Relaxed point defects in ZrGeNi (F-43m)

Each is one defect in a periodic cell, named by the atoms that it adds and removes. Nearby atoms may have rearranged, and its site needn't be the most stable one. Unless it was free, the lattice is the bulk crystal's, which may come from another functional.

Ni in place of one Ge atom (Ge15Ni17Zr16, charge +1, atomic moments summing to 2.3 μB), loosely relaxed in r2SCAN+rVV10:
48
Lattice="-5.8401 5.8401 -5.8401 5.8401 5.8401 -5.8401 -5.8401 -5.8401 -5.8401" pbc="T T T"
Ni -7.297 4.381 -16.06
Zr -2.917 5.878 -14.587
Ni -4.371 4.387 -13.156
Ni -1.431 7.285 -13.108
Zr -11.67 0.003 -11.682
Ge -8.748 0.005 -11.682
Ge -5.848 2.914 -11.69
Zr -2.927 2.92 -11.684
Ge -0.016 2.935 -11.684
Zr -5.829 5.849 -11.698
Ge -2.924 5.832 -11.673
Zr -2.91 8.744 -11.678
Ge -0.004 8.768 -11.672
Ni -7.269 4.4 -10.257
Ni -7.304 -1.452 -10.222
Ni -4.387 1.457 -10.229
Ni 1.43 1.462 -10.237
Ni -1.47 4.375 -10.222
Ge -5.849 -0.004 -8.773
Zr -2.926 0.005 -8.763
Ni -8.712 2.912 -8.776
Zr -5.855 2.924 -8.762
Ge -2.932 2.92 -8.764
Zr -0.039 2.917 -8.767
Zr -2.926 5.836 -8.764
Ge -0.013 5.84 -8.781
Ge -2.916 8.76 -8.764
Zr 0.004 8.76 -8.763
Ge -0.015 0.002 -8.75
Ni -4.378 -1.464 -7.308
Ni -1.469 1.466 -7.309
Ni -4.386 4.383 -7.303
Ni 1.437 4.372 -7.294
Ni -1.458 7.299 -7.306
Ge -2.922 0.011 -5.852
Zr 0.018 5.831 -5.854
Zr -2.917 -2.902 -5.833
Zr -5.832 -0.009 -5.836
Zr -2.927 2.921 -5.847
Ge -0.013 2.904 -5.84
Ge 2.932 5.835 -5.847
Ni -4.375 1.452 -4.378
Ni 1.459 1.463 -4.382
Zr -2.913 -0.03 -2.94
Ge -0.007 0.009 -2.919
Ge -2.916 2.92 -2.926
Zr -0.008 2.921 -2.923
Ni -1.465 1.454 -1.469

One interstitial Ni atom (Ge36Ni37Zr36, charge +2, atomic moments summing to 1.9 μB), relaxed in r2SCAN+rVV10:
109
Lattice="0 -5.8401 11.6803 11.6803 0 5.8401 -5.8401 11.6803 0" pbc="T T T"
Ni 1.457 1.461 1.46
Ni -1.462 4.38 1.46
Ge 0.004 -0.005 2.901
Zr 2.931 -0.003 2.909
Zr 0.002 2.92 2.917
Ge 2.916 2.917 2.92
Zr -2.919 5.848 2.915
Ge -0.005 5.839 2.921
Zr 2.915 5.841 2.92
Ge -2.911 8.752 2.91
Zr 0.002 8.758 2.927
Ge 0.003 11.676 2.924
Ni 1.491 -1.488 4.35
Ni -1.461 1.461 4.428
Ni 4.373 1.455 4.385
Ni 1.462 4.385 4.376
Ni -1.457 7.295 4.386
Ni 4.379 7.3 4.377
Ni 1.462 10.22 4.383
Zr 0.075 -0.073 5.767
Ge 2.936 -0.003 5.836
Zr 5.847 -0.001 5.844
Ge 8.76 -0.003 5.838
Ge 0.016 2.939 5.822
Zr 2.921 2.919 5.839
Ge 5.829 2.91 5.848
Zr 8.761 2.909 5.844
Zr 0.005 5.844 5.842
Ge 2.915 5.839 5.841
Zr 5.827 5.838 5.848
Ge -2.926 5.856 5.836
Zr -2.908 8.758 5.841
Ge 0.001 8.763 5.841
Zr 2.922 8.759 5.843
Ge 5.839 8.759 5.837
Ge 8.753 5.834 5.853
Ni 4.378 -1.453 7.302
Ni -1.457 1.46 7.301
Ni 1.411 1.461 7.302
Ni 7.305 1.459 7.308
Ni -1.46 4.335 7.302
Ni 4.367 4.379 7.304
Ni -4.378 7.304 7.3
Ni 1.456 7.303 7.303
Ni 7.302 7.299 7.289
Ni 4.382 10.226 7.3
Ge 8.755 2.923 8.745
Zr 5.843 8.753 8.748
Zr 0.004 -2.923 8.762
Ge 2.919 -2.917 8.759
Zr 5.84 -2.913 8.761
Ge 0.018 -0.019 8.779
Zr 2.924 0 8.764
Ge 5.838 0.003 8.76
Zr 8.761 -0.004 8.759
Ge -2.941 2.938 8.777
Ge 2.931 2.926 8.766
Zr 5.834 2.919 8.753
Zr 0.075 2.996 8.837
Zr -2.919 5.846 8.763
Ge 5.831 5.846 8.754
Ge 0.002 5.859 8.766
Zr 2.928 5.855 8.764
Ge 2.919 8.764 8.761
Ni 1.464 -1.462 10.226
Ni 7.295 -1.46 10.219
Ni -1.461 1.46 10.172
Ni 4.377 1.464 10.223
Ni -4.384 4.387 10.223
Ni 7.271 4.41 10.193
Ni -1.46 7.303 10.218
Ni 4.382 7.314 10.226
Ni 1.489 4.414 10.253
Zr 8.687 2.992 11.609
Zr 0.001 -5.838 11.675
Ge -0.003 -2.92 11.679
Zr 2.923 -2.922 11.683
Ge 5.838 -2.918 11.683
Zr 8.761 -2.918 11.684
Zr 0.001 -0.003 11.685
Ge 2.916 0.001 11.681
Zr 5.835 -0.002 11.68
Ge 8.739 -0.018 11.662
Zr -2.919 2.922 11.681
Ge 0 2.924 11.697
Zr 2.923 2.92 11.693
Ge 5.821 2.924 11.676
Ge -2.919 5.84 11.678
Ge 2.926 5.85 11.691
Zr 5.833 5.847 11.683
Zr 0.004 5.853 11.691
Ge 5.844 8.747 11.675
Ni 7.305 -4.372 13.148
Ni 4.379 -1.456 13.142
Ni 10.223 -1.409 13.143
Ni 1.453 1.461 13.139
Ni 7.344 1.46 13.14
Ni -1.453 4.378 13.134
Ni 4.387 4.378 13.145
Zr 5.829 -2.931 14.604
Ge 8.754 -2.937 14.604
Ge 5.818 -0.007 14.605
Ge 2.916 2.919 14.603
Zr 5.839 2.918 14.604
Zr 2.924 5.835 14.603
Ge 5.839 5.84 14.597
Zr 8.685 -0.074 14.673
Ni 10.222 -4.376 16.056
Ni 7.269 -1.489 16.09

Ge in place of one Ni atom (Ge37Ni35Zr36, charge +4), relaxed in r2SCAN+rVV10:
108
Lattice="0 -5.8401 11.6803 11.6803 0 5.8401 -5.8401 11.6803 0" pbc="T T T"
Ni -1.447 4.366 1.447
Ge 1.462 1.461 1.457
Zr -2.918 5.827 2.916
Ge -0.001 5.873 2.919
Ge -2.919 8.727 2.912
Zr 0.004 8.774 2.923
Ge -0.098 -0.094 3.008
Zr 3.01 -0.088 3.007
Zr -0.09 3.01 3.013
Ge 3.007 3.011 3.009
Ni 1.45 -1.448 4.363
Ni -1.452 1.446 4.367
Ni 4.365 1.474 4.368
Ni 1.47 4.372 4.369
Ni -1.457 7.302 4.37
Ni 4.382 7.307 4.381
Ni 1.46 10.231 4.381
Zr 5.828 -0.003 5.841
Ge 8.726 -0.003 5.837
Ge 5.822 2.921 5.841
Zr 8.721 2.91 5.843
Ge -2.917 5.834 5.817
Zr 0.004 5.844 5.84
Ge 2.922 5.84 5.841
Zr 5.84 5.831 5.841
Ge 5.837 8.725 5.834
Zr -2.914 8.757 5.825
Ge -0.004 8.762 5.836
Zr 2.917 8.758 5.841
Zr 0.002 0.001 5.877
Ge 2.913 -0.002 5.871
Ge -0.004 2.919 5.871
Zr 2.914 2.919 5.882
Ni 4.371 -1.46 7.299
Ni 1.458 1.458 7.313
Ni 7.283 1.457 7.299
Ni -1.457 4.379 7.291
Ni 4.375 4.378 7.301
Ni -4.374 7.301 7.282
Ni 1.458 7.303 7.296
Ni 7.305 7.288 7.297
Ni 4.39 10.231 7.309
Zr 0.01 -2.926 8.72
Ge 2.92 -2.921 8.724
Zr -2.917 5.839 8.714
Ge -0.008 0 8.773
Zr 2.918 -0.001 8.772
Ge 5.817 -0.005 8.763
Zr 8.716 -0.004 8.757
Ge -2.916 2.917 8.756
Zr 0.002 2.923 8.77
Ge 2.914 2.922 8.777
Zr 5.826 2.915 8.765
Ge 8.724 2.913 8.758
Ge 0.002 5.836 8.756
Zr 2.92 5.841 8.757
Ge 5.837 5.821 8.754
Zr 5.844 8.717 8.753
Zr 0.002 8.757 8.754
Ge 2.916 8.756 8.761
Ni 1.449 -1.471 10.235
Ni 7.293 -1.462 10.221
Ni -1.46 1.46 10.224
Ni 4.374 1.459 10.228
Ni -4.367 4.393 10.229
Ni 1.464 4.387 10.223
Ni 7.303 4.373 10.212
Ni -1.469 7.29 10.226
Ni 4.385 7.297 10.213
Ge -0.09 -2.832 11.589
Zr 3.017 -2.828 11.589
Ge -2.828 5.751 11.584
Ge 5.873 -2.919 11.679
Zr 8.773 -2.921 11.676
Zr 0.007 0.04 11.687
Ge 2.92 0.034 11.684
Zr 5.843 0.004 11.684
Ge 8.757 -0.007 11.68
Zr -2.92 2.881 11.68
Ge 0.002 2.936 11.679
Zr 2.928 2.935 11.685
Ge 5.839 2.919 11.678
Zr 8.757 2.914 11.68
Zr 0.044 5.846 11.681
Ge 2.938 5.845 11.676
Zr 5.847 5.833 11.665
Ge 5.839 8.757 11.662
Ni 7.316 -4.376 13.143
Ni 10.226 -1.46 13.14
Ni 1.46 1.478 13.144
Ni 7.3 1.461 13.139
Ni -1.47 4.396 13.128
Ni 4.389 4.388 13.141
Ni 4.371 -1.468 13.153
Zr 5.881 -2.921 14.597
Ge 8.775 -2.913 14.599
Zr 2.922 0.044 14.602
Ge 5.841 0.001 14.605
Zr 8.758 0.002 14.596
Ge 2.924 2.94 14.603
Zr 5.846 2.918 14.595
Ge 0.031 5.845 14.599
Zr 2.934 5.843 14.599
Ge 5.844 5.839 14.564
Ni 10.237 -4.369 16.072
Ni 7.301 -1.463 16.061
Zr 5.755 5.747 17.432
Ge 8.759 -0.016 17.512

One interstitial Ni atom (Ge36Ni37Zr36, charge +3, atomic moments summing to 1.3 μB), relaxed in r2SCAN+rVV10:
109
Lattice="0 -5.8401 11.6803 11.6803 0 5.8401 -5.8401 11.6803 0" pbc="T T T"
Ni 1.457 1.46 1.459
Ni -1.462 4.379 1.459
Ge 0.006 -0.003 2.9
Zr 2.931 -0.006 2.908
Ge 5.843 -0.002 2.924
Zr 0.001 2.917 2.916
Ge 2.916 2.921 2.92
Zr -2.918 5.846 2.915
Ge -0.005 5.841 2.921
Zr 2.913 5.839 2.92
Ge -2.91 8.754 2.909
Zr 0.003 8.756 2.927
Ni 1.493 -1.49 4.348
Ni -1.46 1.461 4.429
Ni 4.373 1.453 4.384
Ni 1.461 4.383 4.376
Ni -1.456 7.294 4.386
Ni 4.379 7.299 4.377
Ni 1.462 10.219 4.384
Zr 0.076 -0.078 5.766
Ge 2.936 -0.001 5.835
Zr 5.848 -0.004 5.843
Ge 8.761 0 5.838
Ge 0.016 2.942 5.823
Zr 2.921 2.916 5.839
Ge 5.829 2.912 5.849
Zr 8.76 2.906 5.843
Zr 0.005 5.841 5.843
Ge 2.916 5.841 5.842
Zr 5.827 5.835 5.847
Ge -2.925 5.858 5.836
Ge -5.834 8.748 5.833
Zr -2.906 8.755 5.841
Ge 0.002 8.765 5.842
Zr 2.923 8.757 5.842
Ge 5.839 8.762 5.836
Ge 8.753 5.836 5.853
Ni 4.378 -1.453 7.303
Ni -1.457 1.456 7.3
Ni 1.408 1.46 7.301
Ni 7.305 1.457 7.308
Ni -1.46 4.332 7.301
Ni 4.368 4.377 7.304
Ni -4.378 7.302 7.299
Ni 1.456 7.303 7.304
Ni 7.303 7.298 7.289
Ni 4.383 10.225 7.3
Ge 8.756 2.927 8.743
Zr 5.843 8.751 8.747
Zr 0.004 -2.928 8.761
Ge 2.919 -2.914 8.758
Zr 5.841 -2.914 8.761
Ge 0.018 -0.013 8.779
Zr 2.925 -0.001 8.763
Ge 5.839 0.007 8.761
Zr 8.763 -0.006 8.757
Ge -2.939 2.941 8.775
Ge 2.933 2.93 8.767
Zr 5.835 2.917 8.753
Zr 0.076 2.994 8.837
Zr -2.918 5.843 8.761
Ge 5.832 5.85 8.754
Ge 0.003 5.863 8.766
Zr 2.928 5.853 8.763
Ge 2.921 8.766 8.762
Ni 1.464 -1.463 10.225
Ni 7.296 -1.461 10.22
Ni -1.462 1.46 10.17
Ni 4.378 1.462 10.223
Ni -4.383 4.385 10.221
Ni 7.271 4.41 10.192
Ni -1.459 7.302 10.218
Ni 4.382 7.312 10.225
Ni 1.49 4.413 10.253
Zr 8.686 2.99 11.608
Ge -0.003 -2.917 11.677
Zr 2.922 -2.924 11.682
Ge 5.839 -2.915 11.684
Zr 8.762 -2.924 11.684
Zr -0.001 -0.004 11.686
Ge 2.916 0.005 11.681
Zr 5.834 -0.003 11.681
Ge 8.742 -0.013 11.663
Zr -2.919 2.918 11.68
Ge 0.001 2.927 11.698
Zr 2.922 2.918 11.693
Ge 5.82 2.927 11.675
Zr -5.839 5.839 11.674
Ge -2.918 5.842 11.678
Zr 5.833 5.843 11.682
Zr 0.004 5.851 11.691
Ge 2.927 5.852 11.691
Ni 7.305 -4.374 13.148
Ni 4.378 -1.456 13.142
Ni 10.223 -1.411 13.142
Ni 1.453 1.46 13.139
Ni 7.347 1.459 13.14
Ni -1.453 4.377 13.134
Ni 4.386 4.376 13.145
Zr 5.829 -2.934 14.603
Ge 8.754 -2.935 14.604
Ge 5.819 -0.005 14.606
Ge 2.917 2.921 14.603
Zr 5.839 2.915 14.603
Zr 2.924 5.831 14.603
Ge 5.84 5.842 14.597
Zr 8.685 -0.078 14.673
Ni 10.222 -4.378 16.055
Ni 7.267 -1.492 16.09

One interstitial Ni atom (Ge36Ni37Zr36, charge +4), relaxed in r2SCAN+rVV10:
109
Lattice="0 -5.8401 11.6803 11.6803 0 5.8401 -5.8401 11.6803 0" pbc="T T T"
Ni 1.457 1.458 1.458
Ni -1.463 4.379 1.458
Ge 0.013 -0.008 2.898
Zr 2.934 -0.005 2.905
Zr 0.002 2.917 2.908
Ge 2.918 2.921 2.919
Zr -2.92 5.847 2.914
Ge -0.006 5.84 2.921
Zr 2.91 5.84 2.919
Ge -2.909 8.753 2.91
Zr 0 8.754 2.931
Ge 0.006 11.677 2.924
Ni 1.493 -1.488 4.348
Ni -1.459 1.461 4.446
Ni 4.374 1.452 4.384
Ni 1.457 4.38 4.379
Ni -1.458 7.29 4.389
Ni 4.377 7.298 4.377
Ni 1.462 10.218 4.384
Zr 0.084 -0.076 5.76
Ge 2.94 -0.005 5.829
Zr 5.852 -0.003 5.844
Ge 8.762 -0.001 5.837
Ge 0.028 2.95 5.808
Zr 2.93 2.917 5.836
Ge 5.833 2.913 5.848
Zr 8.762 2.905 5.842
Zr 0.008 5.845 5.842
Ge 2.916 5.839 5.842
Zr 5.825 5.836 5.848
Ge -2.927 5.852 5.83
Ge -5.828 8.75 5.828
Zr -2.902 8.756 5.841
Ge 0.003 8.765 5.841
Zr 2.922 8.756 5.844
Ge 5.839 8.763 5.837
Ge 8.749 5.831 5.852
Ni 4.379 -1.452 7.302
Ni -1.45 1.46 7.299
Ni 1.397 1.46 7.3
Ni 7.309 1.457 7.308
Ni -1.458 4.302 7.3
Ni 4.367 4.376 7.305
Ni -4.377 7.302 7.296
Ni 1.453 7.299 7.306
Ni 7.302 7.297 7.288
Ni 4.383 10.227 7.3
Zr 5.836 2.915 8.749
Ge 8.754 2.93 8.741
Zr 5.841 8.75 8.745
Zr 0.008 -2.929 8.761
Ge 2.922 -2.916 8.76
Zr 5.84 -2.914 8.76
Ge 0.031 -0.019 8.793
Zr 2.931 -0.004 8.763
Ge 5.84 0.005 8.761
Zr 8.762 -0.01 8.755
Ge 2.937 2.935 8.77
Ge -2.95 2.952 8.784
Zr 0.084 2.996 8.846
Zr -2.918 5.847 8.761
Ge 5.832 5.848 8.755
Ge 0.007 5.858 8.77
Zr 2.93 5.856 8.765
Ge 2.919 8.765 8.762
Ni 1.462 -1.46 10.224
Ni 7.297 -1.46 10.222
Ni -1.464 1.462 10.154
Ni 4.377 1.463 10.222
Ni -4.382 4.386 10.217
Ni 7.273 4.407 10.193
Ni -1.458 7.299 10.215
Ni 4.384 7.314 10.228
Ni 1.49 4.411 10.254
Zr 8.675 2.984 11.602
Ge -0.001 -2.919 11.677
Zr 2.925 -2.925 11.682
Ge 5.839 -2.917 11.682
Zr 8.763 -2.921 11.685
Zr -0.001 -0.005 11.689
Ge 2.915 0.002 11.682
Zr 5.83 -0.007 11.679
Ge 8.731 -0.021 11.651
Zr -2.923 2.921 11.685
Ge 0.003 2.932 11.702
Zr 2.921 2.916 11.696
Ge 5.814 2.931 11.671
Ge -2.917 5.84 11.677
Zr 5.832 5.844 11.684
Zr 0.006 5.854 11.694
Ge 2.926 5.853 11.691
Ni 7.309 -4.372 13.149
Ni 4.378 -1.456 13.142
Ni 10.228 -1.381 13.144
Ni 1.449 1.459 13.139
Ni 7.352 1.458 13.139
Ni -1.452 4.374 13.132
Ni 4.386 4.376 13.143
Zr 5.829 -2.936 14.601
Ge 8.751 -2.931 14.608
Ge 5.815 -0.01 14.61
Ge 2.914 2.921 14.605
Zr 5.83 2.915 14.602
Zr 2.925 5.83 14.603
Ge 5.84 5.841 14.597
Zr 8.677 -0.071 14.676
Ni 10.222 -4.374 16.051
Ni 7.27 -1.489 16.087
Zr 5.84 5.842 17.51

One interstitial Zr atom (Ge36Ni36Zr37, charge +4), relaxed in r2SCAN+rVV10:
109
Lattice="0 -5.8401 11.6803 11.6803 0 5.8401 -5.8401 11.6803 0" pbc="T T T"
Ge -2.927 5.835 0.042
Ni 1.46 1.458 1.448
Ni -1.463 4.378 1.46
Ge 0.007 -0.004 2.867
Zr 2.939 -0.001 2.897
Zr -0.001 2.909 2.884
Ge 2.912 2.915 2.921
Ge -0.012 5.837 2.935
Zr 2.898 5.833 2.927
Zr -2.918 5.854 2.919
Ge -2.905 8.75 2.917
Zr 0.003 8.762 2.939
Ge 0.003 11.674 2.926
Ni 1.506 -1.498 4.336
Ni -1.458 1.461 4.415
Ni 4.377 1.453 4.383
Ni 1.456 4.379 4.383
Ni -1.455 7.302 4.389
Ni 4.37 7.293 4.38
Ni 1.464 10.218 4.385
Zr 0.139 -0.134 5.705
Ge 2.97 0.002 5.838
Zr 5.86 -0.002 5.841
Ge 8.766 -0.008 5.826
Zr 2.948 2.909 5.848
Zr 8.764 2.899 5.838
Ge 0.063 2.997 5.769
Ge 2.91 5.838 5.846
Ge -2.92 5.886 5.843
Zr -2.897 8.764 5.844
Ge 0.007 8.776 5.849
Zr 2.924 8.757 5.843
Ge 5.841 8.755 5.831
Ge 5.837 2.904 5.85
Zr 5.817 5.838 5.853
Zr 0.002 5.878 5.855
Ni 4.389 -1.448 7.307
Zr -1.458 1.456 7.299
Ni 1.421 1.461 7.302
Ni 7.31 1.457 7.302
Ni -1.459 4.353 7.304
Ni 4.37 4.378 7.303
Ni -4.376 7.305 7.297
Ni 1.462 7.314 7.309
Ni 7.302 7.298 7.291
Ni 4.388 10.221 7.291
Zr 8.778 0.001 8.726
Zr 5.839 2.92 8.747
Ge 8.762 2.918 8.717
Ge 5.829 5.849 8.749
Zr 5.845 8.747 8.738
Zr -0.002 -2.956 8.753
Ge 2.921 -2.903 8.759
Zr 5.85 -2.899 8.771
Ge 0.067 -0.073 8.831
Zr 2.955 0.01 8.757
Ge 5.856 0.009 8.764
Ge 2.959 2.924 8.764
Ge -2.994 2.995 8.824
Zr -2.91 5.879 8.76
Ge -0.002 5.898 8.765
Zr 2.933 5.864 8.763
Ge 2.926 8.767 8.762
Zr 0.128 3.06 8.894
Ni 1.46 -1.459 10.222
Ni 7.3 -1.455 10.223
Ni -1.463 1.459 10.182
Ni 4.378 1.464 10.226
Ni -4.379 4.381 10.217
Ni 7.261 4.421 10.182
Ni -1.459 7.317 10.222
Ni 4.386 7.311 10.222
Ni 1.496 4.428 10.263
Ge 8.689 -0.072 11.611
Zr 8.631 3.056 11.552
Zr 8.764 -2.953 11.688
Ge -0.004 -2.922 11.664
Zr 2.917 -2.918 11.679
Ge 5.838 -2.915 11.687
Zr -0.009 0.004 11.715
Ge 2.901 0.003 11.682
Zr 5.803 0.002 11.693
Zr -2.909 2.913 11.707
Ge -0.006 2.921 11.73
Zr 2.916 2.919 11.701
Ge 5.794 2.916 11.68
Zr -5.832 5.833 11.658
Ge -2.916 5.839 11.673
Ge 2.928 5.844 11.696
Zr 5.827 5.842 11.681
Zr 0 5.863 11.698
Ge 5.843 8.72 11.675
Ni 4.366 -1.459 13.143
Ni 10.222 -1.425 13.141
Ni 1.449 1.457 13.149
Ni 7.335 1.459 13.141
Ni -1.454 4.379 13.138
Ni 4.381 4.372 13.145
Ni 7.3 -4.377 13.151
Ge 8.756 -2.97 14.598
Zr 5.818 -2.938 14.602
Ge 5.785 -0.009 14.604
Ge 2.904 2.911 14.607
Zr 5.805 2.904 14.599
Zr 2.92 5.822 14.603
Ge 5.84 5.823 14.59
Zr 8.625 -0.138 14.735
Ni 10.224 -4.387 16.051
Ni 7.255 -1.504 16.102

One interstitial Ni atom (Ge36Ni37Zr36, charge +5, atomic moments summing to 1.1 μB), relaxed in r2SCAN+rVV10:
109
Lattice="0 -5.8401 11.6803 11.6803 0 5.8401 -5.8401 11.6803 0" pbc="T T T"
Ni 1.456 1.459 1.456
Ni -1.463 4.377 1.457
Ge 0.009 -0.001 2.894
Zr 2.933 -0.006 2.905
Ge 5.845 0 2.923
Zr 0 2.915 2.912
Ge 2.915 2.922 2.919
Zr -2.917 5.843 2.912
Ge -0.005 5.844 2.921
Zr 2.91 5.835 2.918
Ge -2.908 8.756 2.908
Zr 0.001 8.752 2.929
Ni 1.494 -1.491 4.346
Ni -1.459 1.459 4.439
Ni 4.373 1.451 4.386
Ni 1.457 4.38 4.378
Ni -1.457 7.289 4.389
Ni 4.379 7.297 4.373
Ni 1.463 10.215 4.383
Zr 0.087 -0.073 5.756
Ge 2.942 0 5.831
Zr 5.851 -0.008 5.843
Ge 8.763 0.003 5.835
Ge 0.021 2.946 5.814
Zr 2.923 2.916 5.839
Ge 5.83 2.915 5.848
Zr 8.761 2.902 5.841
Zr 0.007 5.84 5.843
Ge 2.917 5.843 5.841
Zr 5.826 5.833 5.846
Ge -2.925 5.856 5.83
Ge -5.828 8.754 5.827
Zr -2.903 8.754 5.839
Ge 0.004 8.767 5.842
Zr 2.923 8.752 5.84
Ge 5.84 8.763 5.834
Ge 8.752 5.837 5.854
Ni 4.38 -1.454 7.302
Ni -1.457 1.452 7.299
Ni 1.403 1.461 7.299
Ni 7.309 1.454 7.306
Ni -1.461 4.308 7.301
Ni 4.368 4.376 7.303
Ni -4.376 7.301 7.296
Ni 1.455 7.299 7.305
Ni 7.305 7.296 7.287
Ni 4.385 10.223 7.298
Zr 5.836 2.913 8.749
Ge 8.755 2.931 8.738
Zr 5.846 8.748 8.744
Zr 0.007 -2.934 8.759
Ge 2.923 -2.911 8.757
Zr 5.842 -2.915 8.76
Ge 0.023 -0.009 8.785
Zr 2.93 -0.002 8.758
Ge 5.843 0.012 8.761
Zr 8.767 -0.01 8.75
Ge -2.941 2.947 8.777
Ge 2.938 2.934 8.768
Zr 0.084 2.992 8.844
Zr -2.916 5.841 8.76
Ge 0.007 5.862 8.767
Zr 2.931 5.853 8.763
Ge 5.832 5.852 8.751
Ge 2.924 8.769 8.76
Ni 1.462 -1.461 10.222
Ni 7.299 -1.459 10.221
Ni -1.462 1.46 10.159
Ni 4.377 1.462 10.221
Ni -4.382 4.384 10.217
Ni 7.271 4.408 10.19
Ni -1.459 7.301 10.214
Ni 4.386 7.312 10.226
Ni 1.49 4.413 10.254
Zr 8.676 2.981 11.597
Ge -0.003 -2.915 11.676
Zr 2.921 -2.925 11.68
Ge 5.84 -2.912 11.684
Zr 8.762 -2.929 11.684
Zr -0.005 -0.007 11.689
Ge 2.914 0.009 11.681
Zr 5.827 -0.007 11.682
Ge 8.741 -0.01 11.655
Zr -2.919 2.917 11.679
Ge 0.002 2.933 11.702
Zr 2.919 2.912 11.692
Ge 5.818 2.93 11.672
Ge -2.917 5.845 11.678
Zr 5.832 5.839 11.681
Zr 0.003 5.851 11.692
Ge 2.929 5.856 11.691
Ni 7.307 -4.374 13.149
Ni 4.377 -1.458 13.141
Ni 10.226 -1.389 13.144
Ni 1.449 1.458 13.138
Ni 7.351 1.458 13.138
Ni -1.453 4.375 13.133
Ni 4.386 4.373 13.142
Zr 5.826 -2.938 14.603
Ge 8.752 -2.929 14.606
Ge 5.814 -0.004 14.606
Ge 2.916 2.923 14.602
Zr 5.836 2.911 14.599
Zr 2.923 5.824 14.601
Ge 5.84 5.844 14.594
Zr 8.674 -0.074 14.682
Ni 10.222 -4.378 16.049
Ni 7.268 -1.495 16.088
Zr 5.842 5.836 17.51

One interstitial Ge atom (Ge37Ni36Zr36, charge +4), relaxed in r2SCAN+rVV10:
109
Lattice="0 -5.8401 11.6803 11.6803 0 5.8401 -5.8401 11.6803 0" pbc="T T T"
Ge -2.9 5.858 0.017
Ni 1.445 1.449 1.45
Ni -1.464 4.384 1.464
Ge -0.001 0.003 2.926
Zr 2.925 -0.011 2.929
Zr -0.023 2.919 2.924
Ge 2.853 2.867 2.855
Zr -2.917 5.838 2.941
Ge -0.029 5.851 2.908
Ge -2.912 8.767 2.934
Zr -0.012 8.769 2.924
Ni 1.469 -1.451 4.39
Ni -1.465 1.464 4.384
Ni 4.382 1.524 4.382
Ni 1.503 4.378 4.381
Ge 4.383 4.372 4.392
Ni -1.453 7.294 4.385
Ni 4.378 7.257 4.384
Ni 1.463 10.226 4.38
Zr -0.018 -0.018 5.843
Zr 5.843 -0.016 5.839
Ge 8.76 0.009 5.838
Zr 8.779 2.925 5.842
Ge -2.931 5.837 5.845
Zr -0.02 5.833 5.844
Ge -5.835 8.753 5.847
Zr -2.916 8.75 5.843
Ge -0.001 8.755 5.834
Zr 2.924 8.783 5.842
Ge 2.905 -0.029 5.853
Zr 2.814 2.82 5.941
Ge -0.038 2.902 5.852
Ge 5.904 2.857 5.905
Ge 2.852 5.899 5.9
Zr 5.936 5.94 5.941
Ge 5.85 8.795 5.857
Ni 4.385 -1.458 7.291
Ni 1.42 1.421 7.338
Ni 7.316 1.446 7.318
Ni -1.465 4.377 7.297
Ni 4.378 4.378 7.251
Ni -4.378 7.299 7.304
Ni 1.445 7.318 7.312
Ni 7.333 7.342 7.339
Ni 4.381 10.226 7.298
Zr 0.011 -2.922 8.763
Ge 2.921 -2.926 8.752
Ge -0.01 -0.012 8.771
Zr 2.924 -0.02 8.767
Ge 5.836 -0.002 8.753
Zr 8.764 -0.003 8.765
Ge -2.928 2.919 8.766
Zr -0.021 2.917 8.774
Ge 2.902 2.904 8.787
Zr 5.835 2.92 8.781
Ge 8.749 2.922 8.763
Zr -2.919 5.839 8.763
Ge -0.002 5.833 8.755
Zr 2.922 5.839 8.776
Ge 5.848 5.853 8.79
Zr 0.001 8.761 8.753
Ge 2.924 8.759 8.757
Zr 5.843 8.781 8.78
Ni 1.468 -1.462 10.228
Ni 7.296 -1.46 10.217
Ni -1.476 1.457 10.227
Ni 4.378 1.458 10.221
Ni -4.386 4.385 10.227
Ni 1.463 4.376 10.208
Ni 7.287 4.379 10.222
Ni -1.455 7.304 10.217
Ni 4.388 7.296 10.214
Ge 5.852 -2.933 11.648
Zr -0.001 -5.828 11.681
Ge 0.004 -2.913 11.681
Zr 2.927 -2.925 11.661
Zr 8.778 -2.923 11.663
Zr -0.008 -0.002 11.669
Ge 2.906 0.01 11.655
Zr 5.841 -0.003 11.662
Ge 8.754 -0.007 11.682
Zr -2.908 2.943 11.685
Ge -0.01 2.927 11.675
Zr 2.923 2.932 11.675
Ge 5.831 2.919 11.688
Zr 8.75 2.921 11.682
Ge -2.918 5.845 11.682
Zr 0.003 5.828 11.661
Ge 2.93 5.831 11.674
Zr 5.841 5.838 11.692
Ni 7.34 -4.413 13.104
Ni 10.212 -1.468 13.148
Ni 1.425 1.494 13.109
Ni 7.312 1.476 13.126
Ni -1.457 4.397 13.15
Ni 4.382 -1.46 13.181
Ni 4.384 4.374 13.151
Zr 5.942 -3.013 14.498
Zr 2.827 0.091 14.508
Ge 5.898 0.06 14.54
Ge 8.791 -2.931 14.589
Zr 8.774 -0.004 14.602
Ge 2.905 2.944 14.59
Zr 5.843 2.939 14.609
Ge 0.015 5.82 14.586
Zr 2.941 5.836 14.604
Ge 5.843 5.848 14.603
Ni 10.22 -4.368 16.064
Ni 7.248 -1.459 16.065
